Relaxed surfaces of Cs3WSe3As (Pnma)

Miller indices refer to the conventional cell with roughly a = 10.4 Å, b = 11.9 Å, c = 10.3 Å. A slab's termination, or an adsorbate's site, needn't be the most stable one. Unless it was free, the lattice is the bulk crystal's, which may come from another functional.

A (011) slab (8 As, 24 Cs, 24 Se and 8 W atoms), relaxed in r2SCAN:
64
Lattice="10.368 0 0 0 15.755 0 0 0 31.321" pbc="T T F"
Se 1.575 7.155 8.378
Se 3.609 15.033 8.378
Se 0.147 0.698 9.454
Cs 6.604 0.943 9.456
Se 5.037 8.575 9.454
Cs 8.948 8.82 9.456
Cs 5.447 4.955 9.857
Cs 10.105 12.832 9.857
W 2.358 0.173 10.145
W 2.826 8.051 10.145
Cs 0.638 4.232 10.283
Cs 4.546 12.11 10.283
Se 3.448 2.081 11.057
Se 1.736 9.959 11.057
As 8.215 6.251 11.731
As 7.337 14.128 11.731
As 2.945 6.478 11.81
As 2.239 14.355 11.81
Se 6.915 2.859 12.708
Se 8.637 10.737 12.708
Cs 9.877 0.642 13.123
Cs 5.675 8.519 13.123
W 8.078 4.771 13.467
W 7.474 12.648 13.467
Cs 4.751 0.071 13.837
Cs 0.433 7.949 13.837
Se 10.276 4.193 14.143
Se 5.276 12.071 14.143
Cs 3.641 4.006 14.39
Cs 1.543 11.883 14.39
Se 6.959 5.815 15.267
Se 8.593 13.693 15.267
Se 1.775 0.218 16.054
Se 3.409 8.095 16.054
Cs 8.825 2.027 16.931
Cs 6.727 9.905 16.931
Se 5.092 1.84 17.178
Se 0.092 9.717 17.178
Cs 9.935 5.962 17.484
Cs 5.617 13.839 17.484
W 2.894 1.262 17.854
W 2.29 9.14 17.854
Cs 4.693 5.391 18.198
Cs 0.491 13.269 18.198
Se 1.731 3.174 18.613
Se 3.453 11.052 18.613
As 7.423 7.433 19.511
As 8.129 15.31 19.511
As 2.153 7.66 19.59
As 3.031 15.537 19.59
Se 8.632 3.952 20.264
Se 6.92 11.829 20.264
Cs 5.822 1.801 21.038
Cs 9.73 9.678 21.038
W 7.542 5.86 21.176
W 8.01 13.737 21.176
Cs 0.263 1.079 21.464
Cs 4.921 8.956 21.464
Cs 1.42 5.09 21.865
Se 5.331 5.335 21.867
Cs 3.764 12.968 21.865
Se 10.221 13.213 21.867
Se 8.793 6.755 22.943
Se 6.759 14.633 22.943

A (011) slab (8 As, 24 Cs, 24 Se and 8 W atoms), relaxed in r2SCAN:
64
Lattice="10.368 0 0 0 15.755 0 0 0 31.8152" pbc="T T F"
As 7.482 4.682 8.095
As 8.07 12.56 8.095
Cs 9.586 7.401 9.146
Cs 5.966 15.278 9.146
Se 8.822 1.585 9.744
Se 6.73 9.462 9.744
W 7.544 3.55 10.053
Cs 4.923 6.53 10.095
W 8.008 11.428 10.053
Cs 0.261 14.408 10.095
Se 5.308 2.98 10.692
Se 10.244 10.858 10.692
Cs 1.579 2.968 11.088
Cs 3.605 10.846 11.088
Se 8.555 4.97 11.691
Se 6.997 12.847 11.691
Se 1.823 6.749 12.123
Se 3.361 14.627 12.123
Cs 6.699 0.567 13.107
Cs 8.853 8.445 13.107
Se 0.041 0.472 13.394
Se 5.143 8.35 13.394
W 2.914 7.792 13.964
W 2.27 15.669 13.964
Cs 5.758 4.606 14.061
Cs 9.794 12.484 14.061
Cs 0.346 4.165 14.635
Cs 4.838 12.042 14.635
Se 3.375 1.883 14.666
Se 1.809 9.761 14.666
As 2.966 6.33 15.714
As 2.218 14.207 15.714
As 8.15 6.374 16.101
As 7.402 14.252 16.101
Se 6.993 2.943 17.149
Se 8.559 10.82 17.149
Cs 10.022 0.662 17.18
Cs 5.53 8.539 17.18
Cs 4.61 0.22 17.754
Cs 0.574 8.098 17.754
W 8.098 4.912 17.851
W 7.454 12.79 17.851
Se 10.327 4.354 18.421
Se 5.225 12.232 18.421
Cs 3.669 4.259 18.708
Cs 1.515 12.137 18.708
Se 7.007 5.955 19.692
Se 8.545 13.832 19.692
Se 3.371 7.734 20.125
Se 1.813 15.612 20.125
Cs 8.789 1.858 20.727
Cs 6.763 9.736 20.727
Se 5.06 1.846 21.124
Se 0.124 9.724 21.124
Cs 10.107 6.174 21.72
Cs 5.445 14.051 21.72
W 2.824 1.276 21.762
W 2.36 9.154 21.762
Se 1.546 3.242 22.071
Se 3.638 11.119 22.071
Cs 4.402 5.303 22.669
Cs 0.782 13.181 22.669
As 2.886 0.144 23.72
As 2.298 8.022 23.72

A (010) slab (4 As, 12 Cs, 12 Se and 4 W atoms), relaxed in r2SCAN:
32
Lattice="10.2518 0 0 0 10.368 0 0 0 27.376" pbc="T T F"
Cs 8.11 0.447 8.28
Cs 7.268 5.631 8.28
Se 4.726 1.625 8.812
Se 0.399 6.809 8.812
W 5.439 2.846 10.691
As 7.732 2.993 10.65
Cs 1.16 3.653 10.701
Se 4.557 5.053 10.656
W 9.939 8.03 10.691
As 7.646 8.177 10.65
Cs 3.966 8.837 10.701
Se 0.569 10.237 10.656
Se 4.775 1.78 12.697
Se 0.351 6.964 12.697
Cs 8.155 0.441 13.219
Cs 7.223 5.625 13.219
Cs 3.029 4.743 14.157
Cs 2.097 9.927 14.157
Se 9.901 3.404 14.679
Se 5.477 8.588 14.679
Se 9.683 0.131 16.72
Cs 6.286 1.531 16.675
As 2.606 2.191 16.726
W 0.313 2.338 16.685
Se 5.695 5.315 16.72
Cs 9.092 6.715 16.675
As 2.52 7.375 16.726
W 4.813 7.522 16.685
Se 9.852 3.559 18.564
Se 5.525 8.743 18.564
Cs 2.984 4.737 19.096
Cs 2.142 9.921 19.096

A (110) slab (8 As, 24 Cs, 24 Se and 8 W atoms), relaxed in r2SCAN:
64
Lattice="10.2518 0 0 0 15.8308 0 0 0 31.9793" pbc="T T F"
Se 5.952 5.423 8.356
Se 3.501 14.83 8.83
Cs 3.239 3.25 9.337
Cs 9.146 6.795 9.542
As 2.789 7.083 9.614
Se 6.066 9.053 9.731
As 7.157 15.488 9.761
W 5.051 6.925 9.938
Cs 2.982 10.853 9.925
Cs 8.12 11.987 10.108
W 5.068 15.025 10.568
Cs 7.197 3.083 10.77
Cs 0.757 15.789 11.136
Se 5.218 12.977 11.762
Se 0.475 3.586 11.903
Se 4.379 0.95 12.041
Se 5.481 6.051 12.115
Se 9.561 9.156 12.101
Cs 2.12 6.825 13.16
Se 9.828 12.842 13.286
Cs 6.103 9.877 13.452
As 2.481 10.456 13.666
W 0.208 10.599 13.748
Cs 7.21 15.293 14.023
W 10.05 3.005 14.116
As 7.777 3.101 14.206
Cs 2.934 14.036 14.207
Se 0.43 0.81 14.724
Cs 8.074 6.719 14.735
Cs 4.172 3.502 14.778
Se 0.673 4.529 15.704
Se 9.73 9.901 15.891
Se 4.604 7.075 16.088
Se 5.799 12.447 16.275
Cs 2.949 10.256 17.245
Cs 9.298 13.474 17.201
Se 5.556 0.335 17.255
Cs 8.06 2.94 17.772
As 2.651 13.874 17.773
W 4.924 13.97 17.864
Cs 2.084 1.683 17.957
W 5.334 6.377 18.231
As 7.607 6.519 18.313
Cs 0.978 7.098 18.528
Se 4.702 4.134 18.693
Cs 7.246 10.151 18.82
Se 9.505 0.195 19.938
Se 4.435 7.819 19.879
Se 0.355 10.924 19.864
Se 5.601 13.39 20.077
Se 0.093 3.999 20.217
Cs 5.883 1.187 20.844
Cs 2.071 13.892 21.209
W 10.193 1.95 21.411
Cs 2.994 4.989 21.871
W 10.177 10.05 22.041
Cs 8.108 6.123 22.054
As 2.031 1.488 22.218
Se 0.94 7.923 22.248
As 7.915 9.892 22.365
Cs 4.02 10.18 22.437
Cs 8.365 13.726 22.642
Se 8.627 2.145 23.149
Se 0.826 11.552 23.623

A (001) slab (4 As, 12 Cs, 12 Se and 4 W atoms), relaxed in r2SCAN:
32
Lattice="10.368 0 0 0 11.9633 0 0 0 26.4555" pbc="T T F"
As 8.3 2.991 8.138
Cs 0.314 0.299 8.653
Cs 0.314 5.683 8.653
Cs 6.432 8.972 9.848
Se 10.311 8.972 10.073
Se 3.316 7.006 10.18
Se 3.316 10.938 10.18
W 8.226 2.991 10.411
W 2.192 8.972 10.869
Se 7.111 1.02 11.119
Se 7.111 4.961 11.119
Se 0.113 2.991 11.262
Cs 3.938 2.991 11.595
Cs 9.899 6.438 12.9
Cs 9.899 11.507 12.9
As 2.157 8.972 13.148
As 7.341 8.972 13.307
Cs 4.715 6.438 13.556
Cs 4.715 11.507 13.556
Cs 9.122 2.991 14.861
Se 5.297 2.991 15.193
Se 1.927 1.02 15.337
Se 1.927 4.961 15.337
W 7.376 8.972 15.586
W 3.042 2.991 16.045
Se 8.5 7.006 16.276
Se 8.5 10.938 16.276
Se 5.127 8.972 16.382
Cs 1.248 8.972 16.607
Cs 5.498 0.299 17.803
Cs 5.498 5.683 17.803
As 3.116 2.991 18.317
